Relaxed structures from a DFT study of CH3C(C)NCHC adsorbed on Ni(111)

They can include metastable forms and reference structures, such as a clean host or a free molecule. Learned potentials proposed many of the starting structures, and made any amorphous part.

A slab (C5H4NNi64, net moment 37.9 μB), relaxed in rev-vdW-DF2 with the first 32 atoms held:
74
Lattice="9.8909 0 0 -4.9455 8.5658 0 0 0 22.5" pbc="T T F"
Ni 0 0 6
Ni 2.473 0 6
Ni 4.946 0 6
Ni 7.418 0 6
Ni -1.236 2.141 6
Ni 1.236 2.141 6
Ni 3.709 2.141 6
Ni 6.182 2.141 6
Ni -2.473 4.283 6
Ni 0 4.283 6
Ni 2.473 4.283 6
Ni 4.946 4.283 6
Ni -3.709 6.424 6
Ni -1.236 6.424 6
Ni 1.236 6.424 6
Ni 3.709 6.424 6
Ni 0 1.428 8.019
Ni 2.473 1.428 8.019
Ni 4.946 1.428 8.019
Ni 7.418 1.428 8.019
Ni -1.236 3.569 8.019
Ni 1.236 3.569 8.019
Ni 3.709 3.569 8.019
Ni 6.182 3.569 8.019
Ni -2.473 5.71 8.019
Ni 0 5.71 8.019
Ni 2.473 5.71 8.019
Ni 4.946 5.71 8.019
Ni -3.709 7.852 8.019
Ni -1.236 7.852 8.019
Ni 1.236 7.852 8.019
Ni 3.709 7.852 8.019
Ni 1.244 0.712 10.032
Ni 3.72 0.723 10.042
Ni 6.189 0.704 10.021
Ni 8.658 0.712 10.047
Ni 0.003 2.846 10.041
Ni 2.482 2.851 10.043
Ni 4.944 2.856 10.01
Ni 7.43 2.854 10.021
Ni -1.231 4.991 10.026
Ni 1.244 4.992 10.027
Ni 3.718 4.99 10.042
Ni 6.179 4.982 10.042
Ni -2.467 7.135 10.031
Ni 0.008 7.137 10.026
Ni 2.482 7.14 10.041
Ni 4.951 7.132 10.032
Ni 1.246 2.133 12.031
Ni 6.206 2.127 12.035
Ni -2.436 4.314 12.021
Ni 0.011 4.275 12.026
Ni 2.454 4.294 12.028
Ni -3.695 6.418 12.031
Ni -1.224 6.417 12.027
Ni 1.248 6.419 12.026
Ni 3.722 6.42 12.031
Ni -4.903 8.541 12.034
Ni -0.009 8.518 12.021
Ni -2.46 8.557 12.031
Ni -1.203 2.132 12.126
Ni 3.702 2.136 12.12
Ni 4.946 4.292 12.12
Ni 2.498 8.541 12.125
C 7.375 1.452 13.298
C 5.027 2.809 13.281
C 7.244 1.523 14.698
C 5.187 2.717 14.673
H 9.112 0.489 15.026
N 6.205 2.126 15.309
H 4.422 3.163 15.321
C 8.278 0.911 15.601
H 7.819 0.115 16.206
H 8.662 1.672 16.297

A slab (C5H4NNi64, net moment 37.9 μB), relaxed in rev-vdW-DF2 with the first 32 atoms held:
74
Lattice="9.8909 0 0 -4.9455 8.5658 0 0 0 22.5" pbc="T T F"
Ni 0 0 6
Ni 2.473 0 6
Ni 4.946 0 6
Ni 7.418 0 6
Ni -1.236 2.141 6
Ni 1.236 2.141 6
Ni 3.709 2.141 6
Ni 6.182 2.141 6
Ni -2.473 4.283 6
Ni 0 4.283 6
Ni 2.473 4.283 6
Ni 4.946 4.283 6
Ni -3.709 6.424 6
Ni -1.236 6.424 6
Ni 1.236 6.424 6
Ni 3.709 6.424 6
Ni 0 1.428 8.019
Ni 2.473 1.428 8.019
Ni 4.946 1.428 8.019
Ni 7.418 1.428 8.019
Ni -1.236 3.569 8.019
Ni 1.236 3.569 8.019
Ni 3.709 3.569 8.019
Ni 6.182 3.569 8.019
Ni -2.473 5.71 8.019
Ni 0 5.71 8.019
Ni 2.473 5.71 8.019
Ni 4.946 5.71 8.019
Ni -3.709 7.852 8.019
Ni -1.236 7.852 8.019
Ni 1.236 7.852 8.019
Ni 3.709 7.852 8.019
Ni 1.242 0.709 10.03
Ni 3.717 0.711 10.031
Ni 6.188 0.712 10.03
Ni 8.662 0.717 10.039
Ni 7.423 2.85 10.021
Ni -0.001 2.852 10.034
Ni 2.481 2.853 10.031
Ni -1.246 4.983 10.047
Ni 1.236 4.991 10.028
Ni 3.714 4.995 10.03
Ni 6.183 4.994 10.02
Ni -2.47 7.127 10.035
Ni 0.001 7.13 10.028
Ni 2.479 7.136 10.024
Ni 4.955 7.133 10.04
Ni 4.96 2.858 10.051
Ni 2.486 -0.001 12.031
Ni 1.253 2.133 12.03
Ni 3.708 2.128 12.03
Ni 0.035 4.287 12.025
Ni 2.468 4.277 12.027
Ni -1.203 6.434 12.026
Ni 1.244 6.42 12.027
Ni 3.694 6.437 12.023
Ni 2.487 8.534 12.021
Ni -4.928 8.564 12.033
Ni 0.002 8.552 12.026
Ni -1.19 2.12 12.109
Ni 6.18 2.079 12.083
Ni -2.466 4.273 12.147
Ni 4.894 4.289 12.083
Ni -3.698 6.458 12.108
C 7.457 2.799 13.297
C 6.157 5.043 13.286
C 5.898 4.731 14.63
C 7.118 2.72 14.662
H 7.997 0.76 14.888
H 5.251 5.396 15.214
N 6.374 3.659 15.276
C 7.579 1.566 15.506
H 6.741 1.182 16.106
H 8.359 1.91 16.204

A slab (C5H4NNi64, net moment 38 μB), relaxed in rev-vdW-DF2 with the first 32 atoms held:
74
Lattice="9.8909 0 0 -4.9455 8.5658 0 0 0 22.5" pbc="T T F"
Ni 0 0 6
Ni 2.473 0 6
Ni 4.946 0 6
Ni 7.418 0 6
Ni -1.236 2.141 6
Ni 1.236 2.141 6
Ni 3.709 2.141 6
Ni 6.182 2.141 6
Ni -2.473 4.283 6
Ni 0 4.283 6
Ni 2.473 4.283 6
Ni 4.946 4.283 6
Ni -3.709 6.424 6
Ni -1.236 6.424 6
Ni 1.236 6.424 6
Ni 3.709 6.424 6
Ni 0 1.428 8.019
Ni 2.473 1.428 8.019
Ni 4.946 1.428 8.019
Ni 7.418 1.428 8.019
Ni -1.236 3.569 8.019
Ni 1.236 3.569 8.019
Ni 3.709 3.569 8.019
Ni 6.182 3.569 8.019
Ni -2.473 5.71 8.019
Ni 0 5.71 8.019
Ni 2.473 5.71 8.019
Ni 4.946 5.71 8.019
Ni -3.709 7.852 8.019
Ni -1.236 7.852 8.019
Ni 1.236 7.852 8.019
Ni 3.709 7.852 8.019
Ni 1.245 0.709 10.033
Ni 3.709 0.705 10.034
Ni 6.184 0.707 10.035
Ni 8.661 0.713 10.026
Ni 2.474 2.85 10.029
Ni 4.951 2.848 10.031
Ni 0.005 2.857 10.031
Ni 7.427 2.855 10.029
Ni -1.229 5 10.037
Ni 1.238 4.991 10.035
Ni 3.714 4.994 10.031
Ni 6.193 4.997 10.032
Ni -2.462 7.133 10.037
Ni 0.011 7.137 10.039
Ni 2.476 7.132 10.034
Ni 4.955 7.138 10.028
Ni -1.228 2.133 12.026
Ni 1.239 2.133 12.022
Ni 6.199 2.143 12.026
Ni 3.714 2.166 12.027
Ni 2.509 4.259 12.031
Ni 4.957 4.276 12.03
Ni 7.405 4.266 12.028
Ni 3.732 6.42 12.025
Ni 6.168 6.408 12.026
Ni -4.941 8.564 12.026
Ni 2.489 8.564 12.02
Ni 2.454 0.005 12.102
Ni 4.967 0.049 12.093
Ni 0.008 4.244 12.106
Ni 1.305 6.405 12.096
Ni -1.216 6.427 12.15
C 0.04 5.648 13.297
C -1.258 7.896 13.304
C 0.287 5.957 14.643
C -0.934 7.965 14.673
H 3.17 1.376 14.902
H 0.929 5.29 15.229
N -0.192 7.026 15.291
C 3.531 0.543 15.52
H 2.7 0.202 16.159
H 4.339 0.886 16.18

A slab (C5H4NNi64, net moment 37.3 μB), relaxed in rev-vdW-DF2 with the first 32 atoms held:
74
Lattice="9.8909 0 0 -4.9455 8.5658 0 0 0 22.5" pbc="T T F"
Ni 0 0 6
Ni 2.473 0 6
Ni 4.946 0 6
Ni 7.418 0 6
Ni -1.236 2.141 6
Ni 1.236 2.141 6
Ni 3.709 2.141 6
Ni 6.182 2.141 6
Ni -2.473 4.283 6
Ni 0 4.283 6
Ni 2.473 4.283 6
Ni 4.946 4.283 6
Ni -3.709 6.424 6
Ni -1.236 6.424 6
Ni 1.236 6.424 6
Ni 3.709 6.424 6
Ni 0 1.428 8.019
Ni 2.473 1.428 8.019
Ni 4.946 1.428 8.019
Ni 7.418 1.428 8.019
Ni -1.236 3.569 8.019
Ni 1.236 3.569 8.019
Ni 3.709 3.569 8.019
Ni 6.182 3.569 8.019
Ni -2.473 5.71 8.019
Ni 0 5.71 8.019
Ni 2.473 5.71 8.019
Ni 4.946 5.71 8.019
Ni -3.709 7.852 8.019
Ni -1.236 7.852 8.019
Ni 1.236 7.852 8.019
Ni 3.709 7.852 8.019
Ni 1.236 0.711 10.025
Ni 3.709 0.719 10.017
Ni 6.181 0.708 10.007
Ni 8.654 0.706 10.03
Ni 2.467 2.865 10.026
Ni 4.939 2.87 10.032
Ni 7.417 2.851 10.03
Ni -1.232 4.986 10.026
Ni 1.248 4.979 10.025
Ni 6.178 4.992 10.04
Ni -2.471 7.132 10.031
Ni 0.009 7.126 10.017
Ni 2.487 7.115 10.029
Ni 4.946 7.127 10.039
Ni -0.025 2.833 10.063
Ni 3.734 5.005 10.107
Ni 2.479 0 12.025
Ni 1.25 2.146 12.023
Ni 3.66 2.131 12.015
Ni 6.093 2.081 12.014
Ni 0.019 4.278 12.024
Ni 2.497 4.289 12.049
Ni -3.671 6.437 12.033
Ni -1.225 6.415 12.025
Ni 1.207 6.372 12.019
Ni -0.063 8.521 11.991
Ni 2.379 8.493 12.011
Ni 0.062 0.001 12.066
Ni -1.205 2.154 12.12
Ni -2.434 4.325 12.071
Ni 4.978 4.286 12.243
Ni 3.737 6.436 12.242
C 6.344 3.502 13.261
C 3.746 8.007 13.26
N 7.707 1.598 13.721
C 7.799 0.24 14.029
C 6.576 2.343 14.066
H 2.231 8.391 14.829
H 5.236 0.943 15.028
C 5.683 1.936 15.2
H 4.867 2.663 15.296
H 6.249 1.903 16.146

A slab (C5H4NNi64, net moment 36.9 μB), relaxed in rev-vdW-DF2 with the first 32 atoms held:
74
Lattice="9.8909 0 0 -4.9455 8.5658 0 0 0 22.5" pbc="T T F"
Ni 0 0 6
Ni 2.473 0 6
Ni 4.946 0 6
Ni 7.418 0 6
Ni -1.236 2.141 6
Ni 1.236 2.141 6
Ni 3.709 2.141 6
Ni 6.182 2.141 6
Ni -2.473 4.283 6
Ni 0 4.283 6
Ni 2.473 4.283 6
Ni 4.946 4.283 6
Ni -3.709 6.424 6
Ni -1.236 6.424 6
Ni 1.236 6.424 6
Ni 3.709 6.424 6
Ni 0 1.428 8.019
Ni 2.473 1.428 8.019
Ni 4.946 1.428 8.019
Ni 7.418 1.428 8.019
Ni -1.236 3.569 8.019
Ni 1.236 3.569 8.019
Ni 3.709 3.569 8.019
Ni 6.182 3.569 8.019
Ni -2.473 5.71 8.019
Ni 0 5.71 8.019
Ni 2.473 5.71 8.019
Ni 4.946 5.71 8.019
Ni -3.709 7.852 8.019
Ni -1.236 7.852 8.019
Ni 1.236 7.852 8.019
Ni 3.709 7.852 8.019
Ni 1.246 0.713 10.041
Ni 3.721 0.703 10.04
Ni 6.186 0.705 10.035
Ni 8.656 0.709 10.031
Ni 2.479 2.838 10.023
Ni 4.944 2.849 10.035
Ni 0.003 2.854 10.042
Ni 7.42 2.857 10.028
Ni -1.235 5.004 10.029
Ni 1.239 4.987 10.008
Ni 3.723 4.994 10.011
Ni 6.19 5.002 10.028
Ni 4.953 7.138 10.024
Ni -2.462 7.155 10.047
Ni 0.015 7.121 10.053
Ni 2.466 7.118 10.053
Ni 6.193 2.127 12.03
Ni 8.614 2.125 12.025
Ni 2.552 4.264 12.006
Ni 4.983 4.277 12.021
Ni 7.411 4.283 12.03
Ni -3.695 6.436 12.03
Ni -1.26 6.442 12.032
Ni 3.751 6.421 12.017
Ni 0.047 8.521 12.043
Ni 2.472 8.534 12.039
Ni 4.918 8.542 12.02
Ni 1.152 2.147 12.089
Ni 3.767 2.132 12.106
Ni -0.051 4.269 12.076
Ni 2.489 0.023 12.163
Ni 1.25 6.365 12.185
C 1.286 4.783 13.218
C 2.481 1.543 13.264
C 1.624 1.998 14.302
C 1.669 4.392 14.573
H 1.007 1.233 14.794
N 1.699 3.163 14.992
H 2.889 6.053 15.154
C 2.014 5.5 15.53
H 1.182 6.219 15.589
H 2.232 5.09 16.523
